Relaxed structures from a DFT study of Si on C's site near the interface of SiO2 on 4H-SiC(11-20)

They can include metastable forms and reference structures, such as a clean host or a free molecule. Learned potentials proposed many of the starting structures, and made any amorphous part.

A periodic cell (C79H4O57Si107, charge +1, net moment 1 μB), relaxed in HSE06:
247
Lattice="10.6618 0 0 0 10.0772 0 0.455 0.5969 26.1351" pbc="T T T"
Si 0.893 9.989 0.186
Si 3.055 0.205 0.553
C 2.963 2.141 0.612
C 8.137 2.091 0.569
C 6.446 9.518 0.637
Si 4.618 5.194 0.748
C 4.594 7.067 0.674
C 10.071 7.22 0.729
Si 6.375 7.619 0.688
Si 8.138 0.185 0.766
Si 1.141 2.655 0.838
Si 6.367 2.722 0.807
C 0.972 4.527 0.784
C 6.375 4.589 0.843
Si 9.945 5.335 0.822
Si 1.203 7.601 0.836
Si 5.496 0.154 2.202
Si 3.766 2.702 2.233
Si 9.039 2.745 2.174
C 7.296 7.116 2.242
Si 3.755 7.724 2.248
C 3.717 9.627 2.188
Si 0.053 0.226 2.305
C 5.508 2.043 2.294
C 0.149 2.108 2.289
C 3.724 4.578 2.265
C 9.052 4.63 2.297
Si 1.951 5.174 2.314
Si 7.275 5.234 2.337
Si 9.065 7.778 2.258
C 8.984 9.658 2.302
C 2.004 7.061 2.357
Si 2.82 0.19 3.741
C 2.821 2.081 3.747
C 8.163 2.099 3.746
Si 8.122 0.205 3.816
Si 1.045 2.712 3.83
Si 6.385 2.698 3.817
C 1.048 4.589 3.833
C 6.376 4.588 3.834
Si 4.609 5.224 3.811
Si 9.937 5.228 3.834
C 4.632 7.119 3.781
C 9.941 7.126 3.79
Si 1.054 7.738 3.826
Si 6.401 7.744 3.79
C 1.045 9.626 3.755
C 6.366 9.624 3.763
Si 0.151 0.185 5.326
Si 5.472 0.183 5.311
C 0.153 2.076 5.337
C 5.485 2.075 5.332
Si 3.709 2.701 5.313
Si 9.042 2.709 5.318
C 3.711 4.592 5.329
C 9.044 4.595 5.347
C 1.943 7.121 5.345
C 7.277 7.118 5.323
Si 3.719 7.745 5.318
Si 9.045 7.748 5.334
C 3.697 9.634 5.288
C 9.034 9.639 5.324
Si 1.941 5.227 5.36
Si 7.268 5.224 5.36
Si 2.813 0.185 6.844
C 2.814 2.079 6.839
C 8.145 2.082 6.849
C 4.604 7.119 6.844
C 6.367 9.632 6.842
Si 8.143 0.189 6.864
Si 1.04 2.704 6.881
Si 6.369 2.703 6.875
C 1.044 4.593 6.879
C 6.374 4.592 6.878
Si 4.601 5.224 6.87
Si 9.933 5.226 6.881
C 9.936 7.121 6.86
Si 1.048 7.744 6.877
Si 6.378 7.744 6.858
C 1.038 9.632 6.854
C 5.475 2.079 8.4
C 10.804 2.081 8.41
Si 3.699 2.702 8.386
Si 9.03 2.706 8.4
C 3.708 4.59 8.396
C 9.039 4.594 8.4
Si 1.935 5.224 8.416
Si 7.265 5.225 8.411
C 1.938 7.119 8.4
C 7.269 7.119 8.385
Si 3.712 7.742 8.382
Si 9.042 7.745 8.399
C 3.7 9.63 8.376
C 9.03 9.634 8.39
Si 5.475 10.262 8.389
Si 10.805 10.266 8.4
C 2.8 2.073 9.904
C 8.133 2.08 9.929
Si 6.358 2.703 9.947
C 1.044 4.592 9.946
C 6.375 4.591 9.939
Si 4.6 5.22 9.934
Si 9.932 5.225 9.934
C 4.607 7.113 9.899
C 9.939 7.119 9.924
Si 1.046 7.745 9.936
Si 6.381 7.743 9.92
C 1.027 9.637 9.931
C 6.36 9.632 9.92
Si 2.804 10.259 9.92
Si 8.135 10.263 9.928
Si 1.028 2.705 9.959
Si 3.68 2.695 11.437
C 7.294 7.119 11.44
Si 3.716 7.729 11.427
C 5.456 2.081 11.481
C 10.783 2.095 11.511
Si 9.014 2.706 11.47
C 3.708 4.577 11.461
C 9.046 4.594 11.459
Si 1.942 5.225 11.482
Si 7.27 5.223 11.472
C 1.942 7.119 11.458
Si 9.063 7.75 11.463
C 3.689 9.618 11.452
C 9.018 9.637 11.455
Si 5.453 10.267 11.456
Si 10.792 10.274 11.476
C 2.742 2.049 12.907
C 4.661 7.05 12.891
Si 6.393 7.755 12.948
C 8.095 2.062 12.998
Si 6.34 2.702 13.038
C 1.089 4.636 13.049
C 6.388 4.585 13.019
Si 4.608 5.174 13.005
Si 9.959 5.246 12.974
C 9.964 7.128 13.002
Si 1.082 7.759 13.009
C 1.007 9.635 13.005
C 6.314 9.645 12.982
Si 2.772 10.248 12.986
Si 8.092 10.242 12.988
Si 1.026 2.739 13.062
Si 3.576 2.61 14.429
Si 8.988 2.745 14.447
Si 3.862 7.7 14.382
C 9.042 4.625 14.481
Si 7.289 5.316 14.499
C 2.083 7.224 14.524
C 7.268 7.175 14.491
Si 9.028 7.716 14.525
C 3.72 9.541 14.479
C 8.995 9.572 14.465
Si 10.704 10.234 14.506
C 5.364 2.059 14.56
C 10.735 2.055 14.589
C 3.73 4.513 14.581
Si 2 5.344 14.594
Si 5.449 10.24 14.568
H 8.503 9.95 15.368
H 2.885 2.098 15.627
O 4.756 7.281 15.715
O 0.969 5.082 15.82
O 9.702 6.937 15.85
O 3.064 9.495 15.786
O 6.202 9.482 15.818
O 5.483 2.708 15.855
O 6.426 5.029 15.858
Si 10.025 5.331 15.912
Si 6.287 7.838 15.944
Si 1.792 8.427 15.95
O 0.568 9.481 15.855
O 8.482 2.352 15.975
O 0.361 2.454 15.971
Si 4.988 4.293 15.981
Si 9.722 2.824 16.937
O 9.625 4.44 17.217
O 1.666 7.633 17.34
O 4.331 4.589 17.417
O 6.909 7.502 17.402
O 9.759 2.087 18.342
Si 1.687 7.756 18.942
Si 7.096 8.127 18.884
Si 4.512 4.226 18.968
O 8.54 8.865 18.977
O 5.786 9.056 19.128
O 4.049 2.721 19.248
O 3.26 7.972 19.271
O 6.071 4.322 19.352
O 0.57 8.857 19.363
O 3.605 10.371 19.68
O 1.339 6.417 19.795
Si 9.321 2.088 19.888
O 3.643 5.194 19.901
Si 4.355 8.986 19.868
Si 9.776 9.172 19.991
O 7.767 2.449 20.061
O 7.094 7.052 20.078
Si 3.3 1.73 20.246
O 1.723 2.053 20.251
O 9.663 0.631 20.442
Si 6.879 3.675 20.589
O 10.132 3.15 20.796
Si 2.391 5.677 20.785
Si 0.97 2.98 21.325
O 7.727 4.859 21.269
O 9.631 8.37 21.383
O 4.596 8.612 21.424
O 1.653 4.426 21.486
Si 7.057 6.304 21.498
O 5.866 3.199 21.731
O 3.733 1.805 21.804
O 2.943 6.619 21.99
O 5.534 6.232 22.052
Si 4.365 7.309 22.349
Si 5.023 2.219 22.657
O 7.88 7.023 22.677
O 1.042 2.257 22.8
Si 8.848 8.291 22.777
O 5.9 0.938 23.041
O 7.995 9.594 23.176
Si 7.203 0.682 23.948
O 4.446 7.792 23.893
O 8.13 2.014 23.965
O 4.572 2.951 24.022
O 9.905 8.015 23.969
Si 0.941 3.034 24.186
O 10.147 3.671 24.269
O 2.244 3.955 24.449
O 7.668 4.537 24.475
Si 8.674 3.263 24.827
O 0.902 9.729 24.999
Si 3.728 3.7 25.147
Si 10.218 8.825 25.301
Si 4.052 8.298 25.358
O 4.072 9.938 25.448
O 6.548 10.52 25.431
O 4.361 5.142 25.538
Si 7.81 5.779 25.538
O 7.488 7.4 25.505
O 9.226 10.075 25.61
O 0.961 2.202 25.678
O 9.416 5.638 25.718
O 2.542 7.722 25.679
H 6.054 2.893 25.767
H 1.947 5.529 26.049

A periodic cell (C79H4O57Si107), relaxed in HSE06:
247
Lattice="10.6618 0 0 0 10.0772 0 0.455 0.5969 26.1351" pbc="T T T"
Si 0.983 9.722 0.344
Si 3.056 0.239 0.54
C 8.142 2.093 0.561
C 2.966 2.16 0.593
C 6.44 9.522 0.649
C 4.595 7.07 0.681
C 10.063 7.174 0.723
Si 6.374 7.62 0.691
Si 8.143 0.181 0.759
Si 1.113 2.625 0.817
Si 6.369 2.717 0.806
C 0.969 4.511 0.807
Si 4.614 5.198 0.754
Si 9.941 5.318 0.82
Si 1.222 7.581 0.845
C 6.369 4.585 0.855
Si 5.492 0.152 2.205
Si 3.763 2.701 2.217
Si 9.042 2.743 2.173
C 7.297 7.115 2.246
Si 3.741 7.723 2.248
Si 9.079 7.768 2.239
C 3.717 9.632 2.191
Si 0.062 0.245 2.306
C 5.508 2.039 2.296
C 0.141 2.116 2.308
C 3.725 4.57 2.271
C 9.045 4.624 2.306
Si 1.946 5.157 2.321
Si 7.275 5.233 2.339
C 8.99 9.654 2.298
C 2.011 7.02 2.379
Si 2.817 0.188 3.735
C 2.82 2.08 3.746
Si 8.125 0.198 3.806
C 8.159 2.093 3.751
Si 1.039 2.708 3.829
Si 6.383 2.695 3.814
C 1.044 4.579 3.849
C 6.374 4.585 3.84
Si 4.606 5.222 3.806
Si 9.938 5.223 3.831
C 4.633 7.119 3.785
C 9.942 7.121 3.792
Si 1.059 7.73 3.817
Si 6.402 7.741 3.786
C 1.045 9.623 3.769
C 6.368 9.621 3.768
Si 0.155 0.178 5.325
Si 5.472 0.179 5.306
C 0.152 2.068 5.346
C 5.483 2.072 5.335
Si 3.707 2.698 5.304
Si 9.042 2.703 5.313
C 3.71 4.589 5.333
C 7.278 7.114 5.326
Si 3.718 7.742 5.313
Si 9.048 7.744 5.326
C 3.697 9.631 5.292
C 9.035 9.634 5.326
C 9.043 4.591 5.352
Si 1.939 5.224 5.358
Si 7.268 5.22 5.357
C 1.943 7.118 5.352
Si 2.813 0.182 6.84
C 2.814 2.076 6.841
C 4.605 7.116 6.847
C 6.367 9.628 6.845
Si 8.145 0.184 6.858
C 8.144 2.078 6.852
Si 1.038 2.7 6.878
Si 6.368 2.699 6.87
C 1.044 4.589 6.885
C 6.374 4.588 6.881
Si 4.6 5.22 6.866
Si 9.933 5.222 6.877
C 9.936 7.118 6.863
Si 1.049 7.741 6.875
Si 6.379 7.74 6.853
C 1.039 9.628 6.862
C 5.475 2.075 8.402
C 10.804 2.078 8.415
Si 3.698 2.698 8.381
Si 9.03 2.702 8.396
C 3.708 4.587 8.398
C 9.039 4.591 8.403
Si 1.935 5.22 8.414
Si 7.265 5.221 8.407
C 1.939 7.116 8.404
C 7.27 7.116 8.387
Si 3.713 7.738 8.378
Si 9.043 7.742 8.394
C 3.7 9.627 8.378
C 9.03 9.63 8.392
Si 5.476 10.258 8.384
Si 10.806 10.262 8.398
C 2.801 2.07 9.905
C 8.133 2.077 9.931
Si 6.358 2.7 9.943
C 1.045 4.589 9.949
C 6.375 4.588 9.941
Si 4.601 5.217 9.931
Si 9.933 5.221 9.931
C 4.608 7.11 9.9
C 9.94 7.116 9.925
Si 1.048 7.742 9.934
Si 6.382 7.74 9.916
C 1.028 9.634 9.935
C 6.36 9.629 9.921
Si 2.805 10.255 9.917
Si 8.136 10.26 9.924
Si 1.028 2.702 9.956
Si 3.681 2.692 11.434
C 7.295 7.116 11.44
Si 3.718 7.726 11.425
C 5.456 2.079 11.482
C 10.784 2.092 11.513
Si 9.015 2.703 11.468
C 3.709 4.575 11.461
C 9.047 4.591 11.46
Si 1.944 5.223 11.48
Si 7.271 5.22 11.468
C 1.944 7.116 11.46
Si 9.064 7.747 11.46
C 3.69 9.615 11.453
C 9.02 9.634 11.456
Si 5.454 10.264 11.453
Si 10.794 10.271 11.474
C 2.743 2.047 12.908
C 4.663 7.048 12.892
Si 6.395 7.752 12.945
C 8.095 2.059 13
Si 6.341 2.699 13.036
C 1.091 4.634 13.049
C 6.389 4.582 13.019
Si 4.61 5.171 13.002
Si 9.961 5.243 12.972
C 9.966 7.125 13.002
Si 1.084 7.757 13.008
C 1.009 9.632 13.005
C 6.315 9.642 12.982
Si 2.774 10.245 12.983
Si 8.094 10.239 12.986
Si 1.027 2.736 13.06
Si 3.578 2.608 14.427
Si 8.99 2.743 14.447
Si 3.864 7.698 14.382
C 9.044 4.623 14.48
Si 7.291 5.313 14.496
C 2.085 7.222 14.525
C 7.27 7.173 14.489
Si 9.03 7.714 14.523
C 3.721 9.539 14.478
C 8.996 9.57 14.464
Si 10.706 10.232 14.503
C 5.365 2.056 14.559
C 10.736 2.053 14.588
C 3.733 4.511 14.58
Si 2.002 5.341 14.592
Si 5.451 10.237 14.566
H 8.505 9.947 15.368
H 2.888 2.098 15.627
O 4.759 7.28 15.716
O 0.971 5.08 15.819
O 9.704 6.935 15.848
O 3.066 9.494 15.786
O 6.204 9.48 15.816
O 5.485 2.706 15.854
O 6.43 5.026 15.855
Si 10.027 5.329 15.91
Si 6.292 7.836 15.944
O 0.57 9.482 15.853
O 8.486 2.35 15.976
O 0.363 2.452 15.97
Si 4.99 4.29 15.98
Si 1.792 8.426 15.95
Si 9.726 2.822 16.939
O 9.627 4.439 17.215
O 1.659 7.636 17.34
O 4.332 4.593 17.41
O 6.921 7.496 17.396
O 9.767 2.088 18.343
Si 1.679 7.782 18.943
Si 7.103 8.119 18.884
Si 4.507 4.26 18.972
O 8.54 8.868 18.974
O 5.792 9.043 19.117
O 3.973 2.789 19.279
O 6.071 4.31 19.339
O 3.244 8.031 19.262
O 0.558 8.878 19.354
O 3.678 10.42 19.663
O 1.341 6.442 19.795
Si 9.33 2.102 19.894
O 3.678 5.291 19.869
Si 4.366 9.007 19.869
O 7.775 2.463 20.05
Si 9.768 9.183 20
O 7.102 7.042 20.071
Si 3.292 1.744 20.271
O 1.704 1.994 20.285
O 9.65 0.64 20.445
Si 6.874 3.675 20.589
O 10.147 3.164 20.788
Si 2.409 5.701 20.772
Si 0.98 2.975 21.341
O 7.718 4.861 21.268
O 1.701 4.412 21.417
O 9.627 8.377 21.384
O 4.598 8.622 21.419
Si 7.057 6.308 21.504
O 5.853 3.192 21.714
O 3.733 1.805 21.822
O 5.532 6.246 22.045
O 2.942 6.637 21.986
Si 4.365 7.324 22.359
Si 5.023 2.228 22.676
O 7.884 7.03 22.672
O 1.055 2.304 22.821
Si 8.851 8.301 22.79
O 5.906 0.952 23.054
O 7.983 9.598 23.167
O 4.453 7.807 23.892
Si 7.209 0.687 23.967
O 8.132 2.02 23.971
O 4.577 2.982 24.021
O 9.914 8.021 23.966
Si 0.924 3.109 24.205
O 10.107 3.73 24.154
O 2.257 4.029 24.396
O 7.632 4.54 24.473
Si 8.683 3.289 24.809
O 0.86 9.795 25.011
Si 3.709 3.736 25.136
Si 10.232 8.829 25.309
Si 4.027 8.286 25.369
O 4.06 9.929 25.445
O 6.537 10.523 25.442
O 4.377 5.162 25.532
Si 7.798 5.768 25.549
O 7.486 7.39 25.51
O 9.168 10.025 25.607
O 0.893 2.36 25.67
O 9.399 5.579 25.73
O 2.555 7.625 25.674
H 6.049 2.889 25.773
H 1.943 5.524 26.076

A periodic cell (C79H4O57Si107, charge -1, net moment 1 μB), relaxed in HSE06:
247
Lattice="10.6618 0 0 0 10.0772 0 0.455 0.5969 26.1351" pbc="T T T"
C 8.075 2.08 0.622
C 4.512 7.058 0.626
C 6.446 9.473 0.591
Si 8.195 0.187 0.709
C 10.064 7.218 0.747
Si 6.332 7.58 0.654
C 2.735 2.113 0.767
Si 6.313 2.69 0.84
Si 4.553 5.141 0.766
Si 9.91 5.342 0.826
Si 1.213 7.543 0.819
Si 0.949 2.683 0.885
C 0.9 4.538 0.859
C 6.328 4.567 0.861
Si 2.297 0.246 0.974
Si 5.421 0.132 2.15
Si 8.997 2.729 2.201
C 7.271 7.107 2.228
Si 3.692 7.712 2.231
Si 9.069 7.781 2.232
C 3.617 9.597 2.209
C 9.094 9.665 2.243
Si 0.253 0.257 2.327
C 5.428 2.02 2.318
Si 3.667 2.671 2.268
C 3.68 4.558 2.309
C 9.007 4.625 2.312
Si 1.903 5.159 2.333
Si 7.241 5.223 2.339
C 0.079 2.121 2.409
C 1.97 7.036 2.394
C 6.361 9.616 3.725
Si 2.804 0.157 3.81
Si 8.15 0.196 3.761
C 2.779 2.054 3.818
C 8.114 2.086 3.773
Si 6.337 2.673 3.818
C 6.342 4.57 3.847
Si 4.578 5.21 3.816
Si 9.908 5.219 3.832
C 4.61 7.108 3.775
C 9.917 7.118 3.798
Si 1.034 7.73 3.848
Si 6.38 7.734 3.764
Si 1.004 2.703 3.879
C 1.017 4.58 3.877
C 1.035 9.607 3.882
Si 5.479 0.168 5.296
Si 3.684 2.685 5.335
Si 9.013 2.694 5.323
C 7.257 7.107 5.319
Si 3.71 7.728 5.316
Si 9.027 7.739 5.324
C 3.71 9.612 5.335
C 9.013 9.628 5.325
Si 0.133 0.171 5.37
C 0.121 2.063 5.397
C 5.459 2.06 5.355
C 3.691 4.578 5.355
C 9.019 4.583 5.359
Si 1.922 5.217 5.373
Si 7.245 5.21 5.352
C 1.934 7.106 5.372
Si 6.369 7.73 6.848
C 6.362 9.618 6.847
Si 2.807 0.171 6.863
Si 8.132 0.176 6.855
C 2.796 2.065 6.874
C 8.125 2.069 6.866
Si 1.02 2.692 6.903
Si 6.352 2.689 6.875
C 1.03 4.581 6.904
C 6.36 4.579 6.887
Si 4.588 5.21 6.874
Si 9.919 5.215 6.876
C 4.597 7.102 6.855
C 9.925 7.111 6.865
Si 1.04 7.734 6.886
C 1.03 9.62 6.9
C 5.463 2.066 8.412
C 10.791 2.07 8.44
Si 3.688 2.689 8.395
Si 9.019 2.694 8.396
C 3.7 4.578 8.411
C 9.031 4.583 8.407
Si 1.927 5.213 8.423
Si 7.258 5.213 8.404
C 1.934 7.107 8.417
C 7.264 7.107 8.387
Si 3.708 7.728 8.383
Si 9.037 7.734 8.393
C 3.697 9.615 8.397
C 9.024 9.623 8.394
Si 5.47 10.249 8.383
Si 10.8 10.254 8.418
C 2.793 2.062 9.919
C 8.125 2.069 9.928
Si 6.352 2.691 9.941
C 6.372 4.58 9.942
Si 4.598 5.209 9.933
Si 9.93 5.215 9.927
C 4.607 7.101 9.906
C 9.938 7.109 9.926
Si 1.046 7.735 9.942
Si 6.38 7.732 9.914
C 6.358 9.621 9.921
Si 2.801 10.247 9.926
Si 8.133 10.252 9.921
Si 1.022 2.695 9.966
C 1.041 4.582 9.961
C 1.025 9.625 9.951
Si 3.677 2.686 11.438
C 7.298 7.108 11.439
Si 3.719 7.718 11.429
Si 5.454 10.256 11.449
C 5.449 2.07 11.479
C 10.781 2.086 11.52
Si 9.012 2.696 11.451
C 3.71 4.567 11.466
C 9.049 4.585 11.456
Si 1.946 5.217 11.486
Si 7.273 5.212 11.461
C 1.947 7.109 11.47
Si 9.067 7.74 11.459
C 3.692 9.607 11.457
C 9.021 9.625 11.454
Si 10.794 10.263 11.479
C 2.742 2.041 12.914
C 4.666 7.041 12.897
Si 6.4 7.744 12.943
C 8.087 2.048 12.963
Si 6.339 2.691 13.021
C 6.393 4.575 13.011
Si 4.612 5.165 13.001
Si 9.971 5.241 12.962
C 9.974 7.12 13.001
Si 1.092 7.75 13.017
C 1.014 9.624 13.007
C 6.32 9.633 12.975
Si 2.778 10.24 12.982
Si 8.096 10.228 12.978
Si 1.028 2.732 13.06
C 1.1 4.631 13.057
Si 3.583 2.604 14.428
Si 8.983 2.743 14.386
Si 3.875 7.693 14.391
C 5.37 2.047 14.543
C 9.055 4.618 14.457
Si 7.307 5.309 14.477
C 2.092 7.222 14.547
C 7.278 7.168 14.486
Si 9.038 7.7 14.525
C 3.732 9.537 14.466
C 8.999 9.558 14.461
Si 10.704 10.225 14.492
C 10.721 2.042 14.563
C 3.744 4.505 14.579
Si 2.008 5.337 14.608
Si 5.461 10.231 14.553
H 8.51 9.939 15.364
H 2.896 2.101 15.633
O 4.777 7.285 15.723
O 5.502 2.69 15.836
O 6.465 5.009 15.838
O 0.973 5.061 15.833
O 9.707 6.906 15.847
O 0.576 9.491 15.845
O 3.081 9.521 15.772
O 6.214 9.484 15.808
O 8.417 2.342 15.876
Si 10.024 5.295 15.91
O 0.308 2.432 15.953
Si 5.027 4.276 15.959
Si 6.312 7.841 15.95
Si 1.813 8.455 15.958
Si 9.633 2.767 16.883
O 9.591 4.38 17.192
O 4.412 4.592 17.385
O 6.968 7.523 17.393
O 1.728 7.738 17.383
O 9.521 1.908 18.202
Si 7.151 8.101 18.907
Si 4.535 4.391 18.97
Si 1.648 8.016 18.97
O 8.481 9.02 19
O 5.779 8.878 19.216
O 0.452 9.041 19.285
O 3.863 3.007 19.356
O 6.069 4.347 19.439
O 3.122 8.484 19.378
O 3.765 5.633 19.63
Si 9.251 2.138 19.777
O 1.358 6.674 19.81
O 4.17 0.604 19.97
O 7.373 6.977 20.026
Si 9.711 9.318 20.029
O 7.706 2.445 20.066
Si 4.429 9.119 20.052
O 1.721 1.88 20.202
O 10.194 3.322 20.288
Si 3.321 1.887 20.363
O 9.632 0.768 20.5
Si 2.473 5.803 20.59
Si 6.863 3.663 20.675
O 1.831 4.402 20.897
Si 0.946 3.073 21.031
O 7.829 4.788 21.295
O 9.614 8.501 21.406
Si 7.238 6.27 21.469
O 4.601 8.552 21.556
O 5.889 3.199 21.848
O 3.598 2.121 21.932
O 5.673 6.19 21.864
O 3.018 6.503 21.942
Si 4.456 7.136 22.331
O 0.797 2.716 22.524
O 8.026 6.99 22.671
Si 4.956 2.267 22.767
Si 8.884 8.345 22.837
O 5.739 0.875 22.993
O 7.87 9.533 23.221
O 4.577 7.237 23.934
Si 7.004 0.602 23.954
O 1.539 1.112 24.04
O 10.019 8.188 23.97
O 7.879 1.937 24.092
Si 0.902 2.675 24.177
O 4.615 2.872 24.208
O 10.037 3.384 24.208
O 2.186 3.746 24.44
O 7.631 4.482 24.499
O 3.381 9.36 24.572
Si 8.616 3.17 24.853
Si 1.991 10.085 25.11
Si 3.577 3.551 25.246
Si 3.898 7.953 25.209
Si 10.48 8.928 25.34
O 6.332 10.324 25.412
Si 7.786 5.724 25.548
O 7.446 7.343 25.489
O 4.253 4.995 25.649
O 9.46 10.186 25.586
O 9.398 5.61 25.713
O 2.457 7.335 25.727
H 6.01 2.828 25.817
O 0.666 2.407 25.894
H 1.871 5.451 26.091

A periodic cell (C79H4O57Si107, charge -1, net moment 1 μB), relaxed in HSE06:
247
Lattice="10.6618 0 0 0 10.0772 0 0.455 0.5969 26.1351" pbc="T T T"
Si 2.913 0.178 0.568
C 8.126 2.013 0.645
C 2.977 2.106 0.656
C 4.609 7.017 0.716
Si 6.377 7.556 0.721
C 6.456 9.458 0.65
Si 8.162 0.116 0.798
Si 1.045 2.546 0.817
C 0.962 4.467 0.831
Si 4.594 5.146 0.78
C 10.013 7.104 0.831
Si 1.125 7.753 0.823
Si 6.361 2.65 0.858
C 6.358 4.522 0.87
Si 9.954 5.252 0.883
Si 0.122 0.098 2.192
Si 5.466 0.102 2.205
Si 3.743 2.66 2.247
Si 9.065 2.653 2.226
C 3.686 9.588 2.2
C 5.494 1.989 2.34
C 3.711 4.538 2.301
C 9.037 4.543 2.344
Si 1.928 5.152 2.303
C 7.28 7.046 2.284
Si 3.712 7.684 2.265
Si 9.049 7.707 2.306
C 8.994 9.579 2.325
C 0.149 2.013 2.373
Si 7.268 5.164 2.362
C 1.97 7.035 2.357
Si 2.802 0.139 3.752
Si 8.131 0.143 3.817
C 2.819 2.032 3.782
C 8.152 2.034 3.791
Si 6.38 2.639 3.84
Si 1.036 2.653 3.841
Si 4.594 5.178 3.822
C 4.615 7.074 3.806
C 9.937 7.067 3.834
Si 1.057 7.698 3.827
Si 6.382 7.691 3.803
C 1.038 9.58 3.792
C 6.359 9.571 3.776
C 1.044 4.539 3.854
C 6.362 4.53 3.864
Si 9.938 5.169 3.852
Si 0.152 0.14 5.318
Si 5.467 0.132 5.312
Si 3.702 2.652 5.32
Si 9.042 2.654 5.331
C 7.271 7.068 5.345
Si 3.709 7.699 5.326
Si 9.044 7.698 5.347
C 3.695 9.585 5.312
C 9.032 9.586 5.346
C 0.149 2.03 5.379
C 5.477 2.023 5.362
C 3.706 4.543 5.354
C 9.037 4.542 5.374
Si 1.934 5.181 5.359
Si 7.265 5.173 5.367
C 1.939 7.071 5.369
Si 2.808 10.217 6.846
C 2.81 2.033 6.862
C 8.14 2.033 6.871
Si 1.036 2.658 6.889
Si 6.366 2.655 6.881
C 1.043 4.547 6.898
C 6.371 4.544 6.897
Si 4.598 5.178 6.873
Si 9.933 5.179 6.885
C 4.603 7.072 6.863
C 9.935 7.073 6.884
Si 1.047 7.701 6.88
Si 6.376 7.697 6.862
C 1.034 9.587 6.873
C 6.366 9.584 6.857
Si 8.143 10.218 6.864
C 5.471 2.034 8.416
C 10.802 2.038 8.43
Si 3.696 2.658 8.387
Si 9.029 2.662 8.397
C 3.708 4.547 8.41
C 9.039 4.55 8.414
Si 1.936 5.182 8.416
Si 7.266 5.181 8.411
C 1.94 7.076 8.416
C 7.271 7.075 8.4
Si 3.713 7.699 8.385
Si 9.044 7.702 8.402
C 3.7 9.586 8.389
C 9.031 9.589 8.402
Si 5.474 10.218 8.387
Si 10.806 10.222 8.398
C 2.799 2.033 9.914
C 8.13 2.039 9.928
Si 6.357 2.662 9.944
C 6.377 4.55 9.948
Si 4.603 5.18 9.932
Si 9.936 5.185 9.93
C 4.611 7.073 9.911
C 9.944 7.078 9.935
Si 1.051 7.705 9.938
Si 6.384 7.703 9.92
C 1.03 9.596 9.939
C 6.362 9.592 9.927
Si 2.805 10.218 9.916
Si 8.137 10.222 9.922
Si 1.028 2.665 9.956
C 1.047 4.553 9.958
Si 3.68 2.659 11.432
Si 9.015 2.668 11.447
C 7.3 7.081 11.448
Si 3.722 7.692 11.429
Si 5.455 10.229 11.45
C 5.451 2.043 11.483
C 10.784 2.058 11.511
C 3.712 4.54 11.466
C 9.051 4.557 11.46
Si 1.948 5.19 11.481
Si 7.275 5.185 11.466
C 1.95 7.082 11.469
Si 9.07 7.713 11.462
C 3.694 9.581 11.453
C 9.024 9.598 11.456
Si 10.797 10.236 11.467
C 2.744 2.016 12.909
C 4.667 7.016 12.9
Si 6.4 7.72 12.947
C 8.084 2.022 12.959
Si 1.03 2.707 13.046
Si 6.337 2.667 13.026
C 6.392 4.55 13.018
Si 4.612 5.14 12.999
Si 9.97 5.216 12.962
C 9.975 7.095 13.006
Si 1.093 7.725 13.011
C 1.016 9.598 12.998
C 6.319 9.609 12.979
Si 2.78 10.215 12.975
Si 8.096 10.203 12.975
C 1.098 4.606 13.055
Si 3.578 2.581 14.425
Si 8.982 2.719 14.373
Si 3.876 7.671 14.391
C 10.72 2.02 14.543
C 9.05 4.594 14.459
Si 7.3 5.284 14.486
C 7.277 7.143 14.493
C 2.092 7.199 14.545
Si 9.038 7.675 14.525
C 3.733 9.514 14.465
C 8.998 9.533 14.458
Si 10.701 10.204 14.475
C 5.366 2.029 14.555
C 3.737 4.483 14.576
Si 2.004 5.314 14.603
Si 5.461 10.211 14.556
H 8.515 9.918 15.362
H 2.887 2.08 15.628
O 4.776 7.266 15.729
O 0.973 5.042 15.833
O 6.45 4.99 15.849
O 0.575 9.481 15.833
O 3.078 9.499 15.77
O 6.215 9.464 15.812
O 8.419 2.313 15.864
O 0.317 2.412 15.931
O 5.483 2.676 15.852
Si 10.023 5.272 15.907
O 9.704 6.882 15.853
Si 1.806 8.439 15.944
Si 5.005 4.264 15.963
Si 6.312 7.822 15.951
Si 9.643 2.739 16.855
O 9.595 4.348 17.188
O 4.354 4.607 17.378
O 6.972 7.509 17.399
O 1.694 7.734 17.376
O 9.547 1.862 18.168
Si 1.618 8.095 18.943
Si 7.101 8.141 18.895
Si 4.521 4.508 18.968
O 8.45 9.027 19.034
O 5.744 8.977 19.093
O 0.417 9.119 19.244
O 3.082 8.615 19.317
O 6.075 4.46 19.366
O 3.857 3.164 19.481
O 3.783 5.77 19.643
Si 9.259 2.177 19.72
O 1.358 6.782 19.838
O 4.185 0.723 19.86
O 7.729 2.554 19.977
Si 4.414 9.23 19.951
Si 9.693 9.366 20.029
O 7.194 7.058 20.071
O 1.746 1.974 20.211
O 10.212 3.398 20.152
Si 3.349 1.959 20.394
O 9.598 0.824 20.502
Si 6.844 3.735 20.591
Si 2.495 5.944 20.617
Si 0.949 3.206 20.919
O 1.846 4.527 20.914
O 7.724 4.867 21.311
O 9.659 8.53 21.402
Si 7.118 6.343 21.513
O 4.6 8.689 21.457
O 5.828 3.194 21.689
O 3.61 2.029 21.99
O 2.998 6.666 21.974
O 5.593 6.332 22.054
O 0.663 2.873 22.422
Si 4.4 7.377 22.388
Si 5.013 2.299 22.744
O 8 7.03 22.652
Si 8.889 8.351 22.808
O 5.873 0.982 23.055
O 7.929 9.579 23.174
O 4.441 7.798 23.933
Si 7.167 0.675 23.98
O 8.129 1.973 24.018
Si 0.956 2.884 23.985
O 9.946 8.067 23.986
O 4.708 3.049 24.116
O 1.144 1.338 24.349
O 2.261 3.792 24.384
O 7.723 4.457 24.516
O 10.24 3.491 24.558
Si 8.717 3.175 24.936
Si 3.687 3.658 25.206
Si 4.031 8.253 25.435
Si 10.159 8.691 25.446
O 6.53 10.433 25.442
O 7.503 7.33 25.534
O 1.003 9.347 25.482
O 4.029 9.883 25.514
O 4.292 5.128 25.585
Si 7.824 5.701 25.587
O 9.255 10.034 25.609
H 6.075 2.799 25.816
O 9.424 5.575 25.767
O 2.581 7.628 25.812
Si 1.226 0.916 25.963
H 1.896 5.468 26.072
